Relaxed point defects in Cd4B6O13 (I-43m)

Each is one defect in a periodic cell, named by the atoms that it adds and removes. Nearby atoms may have rearranged, and its site needn't be the most stable one. Unless it was free, the lattice is the bulk crystal's, which may come from another functional.

One interstitial B atom (B25Cd16O52, charge +3), relaxed in r2SCAN:
93
Lattice="-7.8064 -7.8064 0 -7.8064 0 -7.8064 0 -7.8064 -7.8064" pbc="T T T"
Cd -14.345 -14.333 -14.574
Cd -9.089 -9.079 -14.574
Cd -10.459 -12.963 -12.982
Cd -12.975 -10.447 -12.978
O -8.786 -8.763 -12.285
O -6.852 -6.832 -12.286
O -11.714 -11.707 -11.799
B -7.81 -9.971 -11.73
B -9.984 -7.804 -11.735
B -7.819 -7.797 -11.732
B -5.644 -7.804 -11.731
B -7.811 -5.631 -11.734
O -6.851 -8.764 -11.184
O -8.783 -6.832 -11.178
O -8.347 -10.598 -10.63
O -10.615 -8.339 -10.632
O -5.018 -7.269 -10.628
O -7.277 -5.002 -10.631
Cd -12.863 -12.853 -10.435
Cd -10.57 -10.559 -10.435
B -7.833 -11.75 -9.767
B -11.764 -7.824 -9.769
B -3.865 -7.783 -9.766
B -7.793 -3.852 -9.768
Cd -9.051 -14.371 -9.094
Cd -14.383 -9.038 -9.094
O -8.972 -12.182 -8.974
O -6.694 -11.236 -8.983
O -12.195 -8.963 -8.975
O -4.381 -8.924 -8.983
O -11.248 -6.684 -8.984
O -3.434 -6.643 -8.973
O -8.934 -4.368 -8.985
O -6.656 -3.419 -8.973
Cd -6.539 -9.078 -8.892
Cd -9.094 -6.524 -8.893
O -10.576 -10.565 -8.299
O -5.051 -5.039 -8.3
B -9.768 -11.705 -7.83
B -5.87 -11.706 -7.829
B -11.717 -9.757 -7.831
B -3.91 -9.746 -7.829
O -7.812 -7.802 -7.803
B -11.718 -5.86 -7.83
B -3.911 -5.847 -7.829
B -9.757 -3.899 -7.83
B -5.86 -3.899 -7.831
O -5.067 -10.55 -7.376
O -10.561 -5.056 -7.379
O -2.767 -5.042 -7.361
O -5.055 -2.755 -7.363
O -6.695 -12.175 -6.675
O -8.973 -11.225 -6.687
O -11.239 -8.96 -6.687
O -3.441 -8.921 -6.676
O -12.187 -6.683 -6.675
O -4.391 -6.643 -6.687
O -6.656 -4.377 -6.687
O -8.932 -3.43 -6.677
Cd -9.046 -9.038 -6.562
Cd -6.577 -6.569 -6.562
B -7.834 -11.658 -5.892
B -11.67 -7.821 -5.891
B -3.957 -7.781 -5.892
B -7.795 -3.946 -5.892
Cd -2.763 -5.048 -5.228
Cd -5.063 -2.747 -5.229
O -7.352 -10.554 -5.076
O -5.063 -8.263 -5.076
O -10.567 -7.339 -5.075
O -8.276 -5.05 -5.077
O -2.81 -7.267 -5.028
O -0.542 -5.001 -5.028
O -7.282 -2.792 -5.028
O -5.016 -0.53 -5.027
O -8.962 -8.948 -4.387
O -6.669 -6.655 -4.386
B -7.814 -9.74 -3.926
B -9.754 -7.801 -3.925
B -5.876 -7.802 -3.926
B -7.815 -5.862 -3.926
O -3.909 -3.896 -3.867
O -6.667 -8.95 -3.466
O -8.964 -6.652 -3.464
O -5.062 -7.34 -2.777
O -7.351 -5.047 -2.778
O -0.47 -2.748 -2.778
O -2.763 -0.458 -2.778
Cd -5.167 -5.158 -2.678
Cd -2.652 -2.642 -2.677
O -5.07 -5.058 -0.476
O -2.752 -2.74 -0.475
O -7.815 -7.8 -0.05

O in place of one Cd atom (B24Cd15O53, charge +2, atomic moments summing to 1.7 μB), loosely relaxed in r2SCAN:
92
Lattice="-7.8064 -7.8064 0 -7.8064 0 -7.8064 0 -7.8064 -7.8064" pbc="T T T"
O -14.736 -14.754 -14.73
Cd -9.05 -9.048 -14.285
O -7.191 -7.195 -13.567
Cd -10.454 -12.952 -12.901
Cd -12.951 -10.45 -12.899
O -8.939 -8.935 -12.112
O -11.693 -11.695 -11.686
B -7.79 -9.751 -11.674
B -9.755 -7.786 -11.673
B -5.541 -8.164 -11.582
B -8.166 -5.54 -11.582
O -6.654 -8.865 -11.184
O -8.87 -6.65 -11.182
O -4.977 -7.337 -10.621
O -7.34 -4.973 -10.622
O -8.224 -10.525 -10.514
Cd -10.436 -10.434 -10.491
O -10.531 -8.221 -10.516
Cd -12.931 -12.927 -10.443
B -7.783 -11.7 -9.737
B -11.704 -7.781 -9.736
B -3.837 -7.798 -9.702
B -7.801 -3.834 -9.701
Cd -9.041 -14.297 -9.061
Cd -14.302 -9.04 -9.062
O -12.159 -8.943 -8.952
O -8.941 -12.155 -8.948
O -6.675 -11.259 -8.871
Cd -6.568 -9.081 -8.933
O -4.372 -8.927 -8.93
O -11.263 -6.676 -8.866
Cd -9.088 -6.564 -8.931
O -3.423 -6.639 -8.931
O -8.928 -4.369 -8.928
O -6.639 -3.421 -8.933
O -10.528 -10.525 -8.294
O -5.066 -5.063 -8.271
B -9.751 -11.668 -7.82
B -3.903 -9.753 -7.767
B -11.672 -9.748 -7.82
O -7.78 -7.78 -7.768
B -3.899 -5.835 -7.797
B -9.756 -3.9 -7.766
B -5.838 -3.896 -7.797
B -5.844 -11.733 -7.717
B -11.736 -5.843 -7.715
O -2.766 -4.993 -7.35
O -5.07 -10.525 -7.282
O -10.528 -5.067 -7.284
O -4.994 -2.764 -7.347
O -8.911 -11.202 -6.688
O -11.205 -8.904 -6.692
O -3.41 -8.915 -6.65
O -6.697 -12.174 -6.613
O -12.179 -6.684 -6.6
O -4.339 -6.62 -6.622
O -6.626 -4.336 -6.624
O -8.921 -3.406 -6.648
Cd -9.016 -9.012 -6.518
Cd -6.545 -6.54 -6.544
B -7.803 -11.672 -5.834
B -11.673 -7.798 -5.835
B -3.885 -7.792 -5.828
B -7.796 -3.882 -5.828
Cd -2.82 -5.132 -5.198
Cd -5.136 -2.819 -5.199
O -7.339 -10.561 -4.997
O -5.017 -8.26 -5.022
O -10.559 -7.34 -4.999
O -2.724 -7.312 -5.008
O -8.263 -5.017 -5.024
O -0.576 -4.985 -4.996
O -7.315 -2.723 -5.007
O -4.982 -0.576 -4.993
O -6.635 -6.632 -4.363
O -8.935 -8.934 -4.346
B -7.796 -9.726 -3.865
B -9.727 -7.795 -3.865
B -5.834 -7.774 -3.89
B -7.777 -5.832 -3.891
O -3.899 -3.9 -3.846
O -6.644 -8.921 -3.419
O -8.923 -6.643 -3.417
O -5.025 -7.306 -2.74
O -7.309 -5.019 -2.743
O -0.463 -2.704 -2.695
O -2.708 -0.461 -2.698
Cd -5.124 -5.123 -2.565
Cd -2.655 -2.654 -2.624
O -5.005 -5.003 -0.391
O -2.779 -2.776 -0.431
O -0.089 -0.087 -0.108

O in place of one Cd atom (B24Cd15O53, charge -2), loosely relaxed in r2SCAN:
92
Lattice="-7.8064 -7.8064 0 -7.8064 0 -7.8064 0 -7.8064 -7.8064" pbc="T T T"
Cd -9.017 -9.013 -14.428
Cd -10.618 -13.005 -12.95
Cd -13.006 -10.614 -12.949
O -13.351 -13.35 -12.467
O -6.581 -6.58 -12.259
O -9.01 -9.007 -12.231
B -7.824 -9.748 -11.754
B -9.75 -7.821 -11.756
O -11.584 -11.585 -11.699
B -5.795 -7.812 -11.728
B -7.813 -5.792 -11.729
O -6.739 -8.855 -11.304
O -8.857 -6.736 -11.304
O -8.245 -10.529 -10.569
O -10.535 -8.242 -10.572
Cd -10.41 -10.406 -10.458
O -5.103 -7.363 -10.519
O -7.364 -5.1 -10.52
Cd -12.867 -12.865 -10.407
B -7.791 -11.7 -9.782
B -11.703 -7.789 -9.782
B -3.927 -7.813 -9.761
B -7.814 -3.924 -9.762
Cd -6.565 -9.054 -9.093
Cd -9.057 -6.562 -9.093
Cd -8.988 -14.346 -8.987
O -8.944 -12.158 -8.965
O -6.628 -11.245 -9.015
Cd -14.348 -8.984 -8.986
O -12.16 -8.944 -8.967
O -3.434 -6.67 -8.962
O -11.246 -6.628 -9.013
O -6.67 -3.43 -8.964
O -4.381 -8.962 -8.937
O -8.961 -4.379 -8.935
O -10.61 -10.607 -8.304
O -5.064 -5.06 -8.263
B -5.9 -11.756 -7.787
B -9.773 -11.714 -7.818
B -11.717 -9.77 -7.818
B -3.928 -9.781 -7.784
O -7.829 -7.83 -7.841
B -11.757 -5.899 -7.787
B -3.911 -5.884 -7.811
B -9.783 -3.926 -7.784
B -5.887 -3.907 -7.812
O -5.082 -10.559 -7.319
O -10.56 -5.08 -7.32
O -2.77 -5.074 -7.349
O -5.077 -2.766 -7.348
O -6.768 -12.161 -6.752
O -12.162 -6.766 -6.752
O -9.023 -11.237 -6.655
O -11.239 -9.02 -6.657
O -3.424 -8.964 -6.661
O -4.402 -6.695 -6.675
O -6.7 -4.398 -6.678
O -8.968 -3.42 -6.659
Cd -6.597 -6.593 -6.578
Cd -9.045 -9.044 -6.536
B -7.804 -11.725 -5.909
B -11.727 -7.802 -5.909
B -3.926 -7.846 -5.855
B -7.85 -3.924 -5.856
Cd -2.661 -5.133 -5.16
Cd -5.137 -2.66 -5.16
O -7.361 -10.521 -5.097
O -5.072 -8.331 -5.063
O -10.522 -7.359 -5.098
O -8.334 -5.072 -5.066
O -2.794 -7.326 -5.042
O -0.5 -4.971 -4.99
O -7.328 -2.794 -5.039
O -4.972 -0.499 -4.988
O -6.718 -6.715 -4.395
O -8.946 -8.944 -4.348
B -7.806 -9.773 -3.906
B -9.775 -7.803 -3.906
B -5.871 -7.849 -3.918
B -7.852 -5.868 -3.919
O -3.914 -3.912 -3.906
O -6.66 -8.986 -3.405
O -8.989 -6.657 -3.405
O -5.043 -7.342 -2.803
O -7.345 -5.037 -2.807
O -0.487 -2.811 -2.795
O -2.814 -0.484 -2.795
Cd -5.151 -5.148 -2.625
Cd -2.668 -2.666 -2.649
O -5.018 -5.017 -0.468
O -2.798 -2.796 -0.467
O -0.037 -0.036 -0.047

O in place of one Cd atom (B24Cd15O53, charge +1, atomic moments summing to 0.9 μB), loosely relaxed in r2SCAN:
92
Lattice="-7.8064 -7.8064 0 -7.8064 0 -7.8064 0 -7.8064 -7.8064" pbc="T T T"
O -14.698 -14.718 -14.685
Cd -9.044 -9.039 -14.288
O -7.176 -7.179 -13.536
Cd -10.486 -12.968 -12.926
Cd -12.972 -10.483 -12.928
O -8.936 -8.933 -12.118
O -11.699 -11.697 -11.679
B -7.79 -9.754 -11.672
B -9.758 -7.787 -11.672
B -5.544 -8.165 -11.58
B -8.167 -5.542 -11.58
O -6.655 -8.868 -11.177
O -8.873 -6.651 -11.176
O -4.98 -7.335 -10.619
O -7.339 -4.976 -10.62
O -8.234 -10.526 -10.521
Cd -10.444 -10.44 -10.476
O -10.532 -8.232 -10.524
Cd -12.934 -12.93 -10.446
B -7.778 -11.7 -9.733
B -11.703 -7.777 -9.732
B -3.837 -7.798 -9.703
B -7.8 -3.834 -9.702
Cd -9.028 -14.292 -9.056
Cd -14.296 -9.025 -9.056
O -8.95 -12.152 -8.962
O -12.155 -8.95 -8.962
O -6.659 -11.264 -8.892
Cd -6.571 -9.103 -8.917
O -4.372 -8.922 -8.932
O -11.266 -6.66 -8.889
Cd -9.107 -6.567 -8.918
O -3.421 -6.637 -8.937
O -8.922 -4.369 -8.929
O -6.637 -3.417 -8.938
O -10.524 -10.522 -8.291
O -5.069 -5.066 -8.277
B -9.735 -11.666 -7.814
B -3.903 -9.752 -7.771
B -11.668 -9.733 -7.814
O -7.789 -7.787 -7.767
B -3.897 -5.835 -7.8
B -9.755 -3.9 -7.77
B -5.838 -3.894 -7.801
B -5.868 -11.748 -7.705
B -11.75 -5.865 -7.704
O -2.767 -4.998 -7.356
O -5 -2.765 -7.355
O -5.064 -10.517 -7.295
O -10.52 -5.061 -7.294
O -8.928 -11.211 -6.67
O -11.211 -8.924 -6.672
O -3.401 -8.911 -6.654
O -8.917 -3.397 -6.652
O -6.65 -12.169 -6.567
O -12.171 -6.647 -6.564
O -4.344 -6.626 -6.629
O -6.631 -4.341 -6.631
Cd -9.028 -9.027 -6.519
Cd -6.547 -6.543 -6.549
B -7.784 -11.675 -5.858
B -11.675 -7.782 -5.858
B -3.885 -7.794 -5.828
B -7.799 -3.883 -5.828
Cd -2.802 -5.117 -5.211
Cd -5.122 -2.802 -5.21
O -7.347 -10.555 -4.993
O -5.017 -8.271 -5.028
O -10.554 -7.344 -4.996
O -2.728 -7.305 -5.007
O -8.274 -5.017 -5.03
O -0.573 -4.989 -4.991
O -7.308 -2.727 -5.006
O -4.987 -0.573 -4.989
O -6.642 -6.64 -4.374
O -8.938 -8.936 -4.34
B -7.798 -9.727 -3.869
B -9.728 -7.795 -3.87
B -5.834 -7.78 -3.895
B -7.782 -5.831 -3.896
O -3.899 -3.898 -3.844
O -6.647 -8.921 -3.416
O -8.923 -6.644 -3.416
O -5.027 -7.308 -2.751
O -7.31 -5.021 -2.754
O -0.465 -2.704 -2.693
O -2.707 -0.461 -2.695
Cd -2.655 -2.651 -2.624
Cd -5.124 -5.121 -2.546
O -5.006 -5.004 -0.39
O -2.773 -2.771 -0.439
O -0.092 -0.089 -0.1

O in place of one Cd atom (B24Cd15O53, charge -1, atomic moments summing to 0.9 μB), loosely relaxed in r2SCAN:
92
Lattice="-7.8064 -7.8064 0 -7.8064 0 -7.8064 0 -7.8064 -7.8064" pbc="T T T"
Cd -9.008 -9.005 -14.412
Cd -10.533 -12.984 -12.962
Cd -12.986 -10.529 -12.961
O -13.5 -13.496 -12.607
O -6.626 -6.625 -12.267
O -8.976 -8.973 -12.209
O -11.671 -11.671 -11.704
B -7.82 -9.758 -11.734
B -5.749 -7.916 -11.709
B -9.761 -7.817 -11.734
B -7.919 -5.748 -11.71
O -6.704 -8.89 -11.254
O -8.893 -6.702 -11.254
O -8.266 -10.54 -10.568
O -10.546 -8.263 -10.571
O -5.061 -7.328 -10.573
O -7.331 -5.057 -10.576
Cd -10.448 -10.446 -10.492
Cd -12.883 -12.879 -10.404
B -7.806 -11.712 -9.778
B -11.716 -7.805 -9.778
B -3.901 -7.805 -9.76
B -7.806 -3.898 -9.761
Cd -8.974 -14.357 -8.987
O -8.966 -12.173 -8.986
O -6.66 -11.258 -8.98
Cd -6.571 -9.083 -9.033
Cd -14.363 -8.968 -8.985
O -12.177 -8.966 -8.987
O -11.26 -6.66 -8.979
O -3.427 -6.653 -8.973
Cd -9.085 -6.569 -9.033
O -6.653 -3.424 -8.977
O -4.385 -8.939 -8.943
O -8.938 -4.383 -8.94
O -10.587 -10.585 -8.318
O -5.073 -5.07 -8.262
B -5.895 -11.763 -7.78
B -9.767 -11.708 -7.835
B -11.711 -9.764 -7.835
B -3.921 -9.775 -7.796
O -7.81 -7.811 -7.822
B -11.764 -5.894 -7.78
B -3.903 -5.875 -7.817
B -9.776 -3.918 -7.795
B -5.878 -3.9 -7.818
O -2.776 -5.049 -7.356
O -5.052 -2.773 -7.355
O -5.083 -10.552 -7.33
O -10.553 -5.081 -7.332
O -6.729 -12.187 -6.706
O -8.984 -11.232 -6.686
O -11.234 -8.981 -6.688
O -3.42 -8.967 -6.659
O -12.186 -6.725 -6.703
O -4.38 -6.687 -6.676
O -6.692 -4.377 -6.679
O -8.972 -3.416 -6.657
Cd -6.576 -6.572 -6.566
Cd -9.045 -9.043 -6.542
B -7.805 -11.722 -5.905
B -11.722 -7.802 -5.905
B -3.911 -7.837 -5.858
B -7.841 -3.908 -5.859
Cd -2.713 -5.137 -5.187
Cd -5.14 -2.71 -5.186
O -7.352 -10.549 -5.075
O -5.063 -8.307 -5.063
O -10.546 -7.35 -5.077
O -8.31 -5.062 -5.065
O -2.78 -7.326 -5.038
O -0.541 -4.984 -5.01
O -7.328 -2.779 -5.036
O -4.98 -0.538 -5.005
O -8.937 -8.936 -4.361
O -6.707 -6.705 -4.389
B -7.803 -9.766 -3.903
B -9.767 -7.801 -3.904
B -5.869 -7.835 -3.912
B -7.838 -5.865 -3.913
O -3.917 -3.916 -3.899
O -6.651 -8.983 -3.411
O -8.984 -6.649 -3.411
O -5.042 -7.336 -2.798
O -7.338 -5.036 -2.801
O -0.489 -2.788 -2.781
O -2.791 -0.486 -2.783
Cd -2.667 -2.665 -2.658
Cd -5.152 -5.149 -2.618
O -5.016 -5.015 -0.467
O -2.797 -2.795 -0.479
O -0.008 -0.007 -0.009

O in place of one B atom (B23Cd16O53, charge +1), loosely relaxed in r2SCAN:
92
Lattice="-7.8064 -7.8064 0 -7.8064 0 -7.8064 0 -7.8064 -7.8064" pbc="T T T"
Cd -14.366 -14.284 -14.357
Cd -8.965 -9.03 -14.386
Cd -13.07 -10.609 -12.992
Cd -10.46 -12.893 -12.868
O -8.979 -8.909 -12.229
O -6.768 -6.699 -12.158
O -11.754 -11.714 -11.681
B -7.882 -9.758 -11.746
B -9.797 -7.807 -11.695
B -5.94 -7.811 -11.707
B -7.878 -5.869 -11.657
O -6.723 -8.987 -11.227
O -9.003 -6.687 -11.183
O -8.455 -10.599 -10.687
Cd -12.978 -12.98 -10.489
O -10.561 -8.296 -10.517
O -5.119 -7.368 -10.541
O -7.347 -5.092 -10.5
Cd -10.624 -10.471 -10.397
B -7.987 -11.741 -9.951
B -11.7 -7.826 -9.751
B -3.919 -7.792 -9.771
B -7.798 -3.917 -9.729
O -6.83 -11.122 -9.229
Cd -9.067 -14.438 -9.056
O -9.03 -12.245 -9.067
Cd -8.925 -6.615 -9.058
Cd -14.329 -9.059 -9.01
Cd -6.504 -8.932 -9.036
O -3.45 -6.654 -8.974
O -11.261 -6.54 -9.015
O -12.136 -8.895 -8.852
O -4.33 -8.935 -8.934
O -8.911 -4.429 -8.892
O -6.649 -3.425 -8.94
O -6.086 -12.175 -8.52
O -4.826 -11.717 -8.409
O -5.048 -5.055 -8.285
O -10.514 -10.564 -8.217
B -9.715 -11.773 -7.824
B -3.731 -9.682 -7.837
O -7.828 -7.865 -7.75
O -15.546 -7.766 -7.799
B -3.913 -5.869 -7.816
B -9.681 -3.877 -7.809
B -5.834 -3.909 -7.805
B -11.665 -9.775 -7.736
B -11.345 -6.092 -7.716
O -4.813 -10.616 -7.387
O -2.756 -5.082 -7.346
O -10.578 -5.025 -7.303
O -5.017 -2.774 -7.321
O -8.787 -11.388 -6.767
O -12.123 -6.732 -6.779
O -3.375 -8.936 -6.652
O -4.401 -6.696 -6.669
O -6.646 -4.376 -6.661
O -8.94 -3.429 -6.65
O -11.206 -9 -6.561
Cd -6.583 -6.564 -6.583
Cd -8.982 -9.225 -6.522
O -6.487 -12.253 -6.106
B -7.801 -3.923 -5.871
B -11.716 -7.841 -5.813
B -3.924 -7.83 -5.833
B -7.753 -11.797 -5.702
Cd -2.736 -5.128 -5.179
O -5.076 -8.382 -5.056
O -8.282 -5.117 -5.126
O -7.36 -2.776 -5.053
Cd -5.186 -2.624 -5.136
O -5.117 -0.428 -5.073
O -7.458 -10.494 -5.016
O -10.635 -7.287 -5.016
O -2.854 -7.313 -4.973
O -0.62 -4.995 -4.872
O -6.652 -6.701 -4.387
O -9.029 -8.947 -4.335
B -7.837 -5.903 -3.959
B -7.868 -9.751 -3.855
B -5.881 -7.887 -3.917
B -9.806 -7.796 -3.904
O -3.952 -3.878 -3.904
O -6.722 -8.943 -3.383
O -8.97 -6.671 -3.449
Cd -5.192 -5.263 -2.915
O -7.375 -5.039 -2.868
O -5.045 -7.392 -2.755
O -2.805 -0.459 -2.769
O -0.499 -2.78 -2.713
Cd -2.673 -2.66 -2.712
O -2.607 -2.688 -0.504

O in place of one B atom (B23Cd16O53, charge +3), loosely relaxed in r2SCAN:
92
Lattice="-7.8064 -7.8064 0 -7.8064 0 -7.8064 0 -7.8064 -7.8064" pbc="T T T"
Cd -14.314 -14.559 -14.393
Cd -9.014 -9.051 -14.338
Cd -10.445 -12.935 -12.923
Cd -13.022 -10.493 -12.712
O -6.612 -6.634 -12.205
O -8.987 -8.992 -12.148
B -7.753 -9.652 -11.778
O -11.67 -11.733 -11.658
B -9.763 -7.788 -11.715
B -5.828 -7.781 -11.732
B -7.754 -5.861 -11.72
O -8.924 -6.654 -11.292
O -6.686 -8.878 -11.242
O -7.309 -5.051 -10.593
O -8.296 -10.457 -10.511
O -10.546 -8.193 -10.531
O -5.044 -7.354 -10.545
Cd -12.924 -12.951 -10.426
Cd -10.609 -10.361 -10.439
B -8.012 -11.949 -9.755
B -11.733 -7.764 -9.755
B -3.875 -7.8 -9.771
B -7.78 -3.916 -9.767
O -7.289 -10.748 -9.421
Cd -14.351 -9.09 -9.065
Cd -9.06 -6.559 -9.107
Cd -9.087 -14.553 -9.044
O -9.069 -12.328 -8.969
Cd -6.467 -8.664 -9.04
O -11.302 -6.542 -8.989
O -6.637 -3.454 -8.966
O -4.342 -9.001 -8.935
O -12.151 -8.906 -8.936
O -3.443 -6.691 -8.919
O -8.907 -4.391 -8.937
O -10.576 -10.59 -8.285
O -5.07 -5.078 -8.247
B -3.679 -9.659 -7.868
B -9.831 -11.752 -7.793
O -5.75 -11.644 -7.755
B -11.701 -9.75 -7.797
O -7.867 -7.733 -7.78
B -3.933 -5.879 -7.774
B -9.679 -3.899 -7.802
B -5.848 -3.901 -7.801
O -7.795 -0.073 -7.815
B -11.574 -5.886 -7.747
O -5.044 -2.741 -7.356
O -2.817 -5.052 -7.282
O -10.543 -5.012 -7.315
O -4.911 -10.771 -7.12
O -8.936 -11.257 -6.727
O -11.212 -8.953 -6.656
O -3.433 -9.005 -6.652
O -4.404 -6.719 -6.657
O -12.134 -6.65 -6.681
Cd -9.026 -9.061 -6.589
Cd -6.595 -6.51 -6.561
O -6.637 -4.336 -6.628
O -8.918 -3.421 -6.647
O -6.707 -12.372 -6.505
B -7.881 -11.677 -5.844
B -11.671 -7.815 -5.845
B -3.925 -7.829 -5.843
B -7.782 -3.888 -5.836
Cd -5.107 -2.67 -5.183
O -7.373 -10.55 -5.092
O -2.754 -7.368 -5.066
Cd -2.673 -5.19 -5.123
O -0.445 -5.063 -5.092
O -5.037 -0.465 -5.061
O -5.033 -8.322 -5.025
O -10.57 -7.322 -5.032
O -8.261 -5.029 -5.014
O -7.307 -2.737 -5.007
O -8.98 -8.97 -4.382
O -6.646 -6.661 -4.374
B -7.836 -9.755 -3.91
B -9.758 -7.817 -3.915
B -5.863 -7.822 -3.91
B -7.816 -5.904 -3.92
O -3.891 -3.901 -3.919
O -6.675 -8.962 -3.451
O -8.933 -6.694 -3.433
O -5.07 -7.339 -2.756
Cd -5.164 -5.172 -2.812
O -0.46 -2.783 -2.778
O -7.358 -5.076 -2.728
Cd -2.63 -2.679 -2.715
O -2.752 -0.477 -2.747
O -5.07 -4.973 -0.546
O -2.683 -2.744 -0.502

O in place of one B atom (B23Cd16O53, charge -1), relaxed in r2SCAN:
92
Lattice="-7.8064 -7.8064 0 -7.8064 0 -7.8064 0 -7.8064 -7.8064" pbc="T T T"
O -12.255 -11.774 -14.825
Cd -14.314 -14.155 -14.453
Cd -8.893 -8.994 -14.396
Cd -10.482 -12.924 -12.936
Cd -13.218 -10.566 -12.935
O -8.983 -8.921 -12.243
O -6.764 -6.658 -12.215
O -11.796 -11.71 -11.77
B -7.875 -9.759 -11.748
B -9.794 -7.806 -11.714
B -5.961 -7.802 -11.729
B -7.898 -5.852 -11.691
O -6.749 -8.95 -11.234
O -8.97 -6.716 -11.159
O -8.431 -10.637 -10.727
O -10.636 -8.331 -10.622
O -5.122 -7.36 -10.57
O -7.329 -5.011 -10.59
Cd -12.965 -12.988 -10.51
Cd -10.576 -10.507 -10.485
B -7.846 -11.703 -9.878
B -11.724 -7.799 -9.8
B -3.948 -7.798 -9.774
B -7.784 -3.875 -9.766
O -6.653 -11.315 -9.273
Cd -9.041 -14.319 -9.078
O -8.982 -12.148 -8.967
Cd -6.548 -9.257 -9.005
Cd -14.383 -9.013 -9.046
O -11.183 -6.669 -9.022
Cd -8.935 -6.605 -9.013
O -3.452 -6.638 -9.008
O -8.876 -4.392 -8.962
O -6.635 -3.399 -8.968
O -12.212 -8.903 -8.929
O -4.345 -8.918 -8.904
O -10.606 -10.553 -8.303
O -5.068 -5.051 -8.308
O -7.741 -15.504 -7.836
B -9.788 -11.704 -7.821
B -11.723 -9.75 -7.8
B -3.723 -9.676 -7.826
O -7.751 -7.916 -7.806
B -11.45 -5.963 -7.796
B -3.92 -5.861 -7.845
B -9.638 -3.942 -7.816
B -5.849 -3.897 -7.822
O -4.91 -10.503 -7.375
O -2.799 -5.058 -7.369
O -10.236 -5.271 -7.331
O -5.05 -2.764 -7.322
O -3.284 -8.891 -6.692
O -12.127 -6.715 -6.744
O -4.388 -6.693 -6.699
O -6.66 -4.389 -6.688
O -8.906 -3.397 -6.693
O -9.071 -11.258 -6.629
O -11.242 -8.981 -6.63
Cd -6.569 -6.579 -6.623
Cd -9.029 -9.089 -6.537
O -6.777 -12.126 -6.37
B -11.749 -7.824 -5.858
B -3.874 -7.815 -5.859
B -7.795 -3.907 -5.876
B -7.942 -11.747 -5.746
Cd -2.847 -5.109 -5.178
O -5.027 -8.34 -5.063
O -8.295 -5.061 -5.106
O -7.338 -2.749 -5.087
Cd -5.163 -2.632 -5.117
O -5.137 -0.448 -5.09
O -7.535 -10.497 -4.985
O -10.665 -7.318 -5.024
O -2.793 -7.281 -5.025
O -0.708 -4.996 -4.886
O -6.728 -6.725 -4.451
O -9.036 -8.91 -4.339
B -7.863 -5.897 -3.966
B -7.892 -9.698 -3.853
B -9.852 -7.792 -3.903
B -5.869 -7.799 -3.934
O -4.007 -3.908 -3.845
O -9.048 -6.653 -3.475
O -6.692 -8.921 -3.424
O -5.066 -7.265 -2.79
O -7.448 -5.143 -2.822
O -2.837 -0.488 -2.772
Cd -2.686 -2.693 -2.693
O -0.5 -2.686 -2.682
Cd -5.297 -5.021 -2.476
O -2.687 -2.791 -0.495
O -4.602 -4.889 -0.345

O in place of one B atom (B23Cd16O53, charge -3), loosely relaxed in r2SCAN:
92
Lattice="-7.8064 -7.8064 0 -7.8064 0 -7.8064 0 -7.8064 -7.8064" pbc="T T T"
Cd -14.289 -14.271 -14.46
Cd -8.937 -9.106 -14.482
Cd -13.138 -11.07 -13.508
Cd -10.477 -12.991 -12.959
O -8.962 -8.894 -12.301
O -6.732 -6.615 -12.193
O -11.809 -11.756 -11.843
B -7.886 -9.743 -11.77
B -9.76 -7.793 -11.695
B -5.94 -7.79 -11.713
B -7.909 -5.865 -11.632
O -6.758 -8.926 -11.236
O -8.898 -6.784 -11.079
O -8.483 -10.634 -10.779
O -10.62 -8.384 -10.641
O -5.065 -7.303 -10.622
Cd -13.013 -12.93 -10.542
Cd -10.642 -10.537 -10.535
O -7.373 -5.038 -10.479
B -7.825 -11.654 -9.922
B -11.672 -7.875 -9.759
B -3.881 -7.757 -9.84
B -7.84 -3.842 -9.726
O -6.6 -11.228 -9.469
Cd -14.392 -9.002 -9.104
Cd -8.998 -14.257 -9.047
O -4.243 -8.878 -9.047
O -3.421 -6.604 -9.03
O -9.024 -4.286 -8.974
O -8.893 -12.072 -8.906
Cd -6.488 -9.242 -8.944
O -12.219 -9.01 -8.933
O -11.053 -6.9 -8.878
Cd -8.898 -6.476 -8.941
O -6.714 -3.394 -8.879
O -10.606 -10.576 -8.319
O -12.706 -5.348 -8.252
O -5.047 -5.02 -8.349
B -3.9 -5.814 -7.859
B -9.769 -11.674 -7.807
B -11.737 -9.811 -7.787
O -7.783 -7.866 -7.805
B -11.537 -6.073 -7.798
B -9.79 -3.886 -7.757
B -5.875 -3.934 -7.789
O -4.765 -11.816 -7.704
B -3.978 -9.349 -7.681
O -10.415 -5.209 -7.354
O -2.746 -5.05 -7.411
O -5.052 -2.825 -7.275
O -5.24 -9.565 -7.158
O -3.205 -8.569 -6.741
O -12.105 -6.789 -6.654
O -6.665 -4.482 -6.676
O -7.05 -12.29 -6.558
O -11.252 -9.056 -6.614
Cd -9.024 -9.071 -6.578
O -4.356 -6.508 -6.622
O -8.931 -3.49 -6.635
O -9.18 -11.227 -6.516
Cd -6.49 -6.762 -6.536
B -7.79 -3.978 -5.865
B -11.706 -7.891 -5.829
B -3.816 -7.671 -5.773
B -8.005 -11.791 -5.716
Cd -2.87 -4.997 -5.208
O -10.551 -7.395 -5.077
O -8.281 -5.119 -5.084
O -7.327 -2.784 -5.091
Cd -5.169 -2.656 -5.057
O -7.392 -10.63 -4.971
O -4.898 -8.212 -4.981
O -5.098 -0.48 -5.041
O -2.732 -7.151 -4.94
O -0.741 -4.988 -4.774
O -8.893 -8.938 -4.4
O -6.641 -6.695 -4.372
B -7.768 -9.755 -3.898
B -9.74 -7.848 -3.937
B -5.754 -7.817 -3.9
B -7.827 -5.926 -3.938
O -3.941 -3.838 -3.782
O -6.596 -8.96 -3.455
O -8.979 -6.708 -3.467
O -7.481 -5.149 -2.792
O -2.765 -0.477 -2.843
O -5.022 -7.299 -2.683
O -0.468 -2.676 -2.699
Cd -5.292 -5.016 -2.543
Cd -2.724 -2.655 -2.449
O -2.75 -2.68 -0.268
O -7.764 -7.755 -0.046
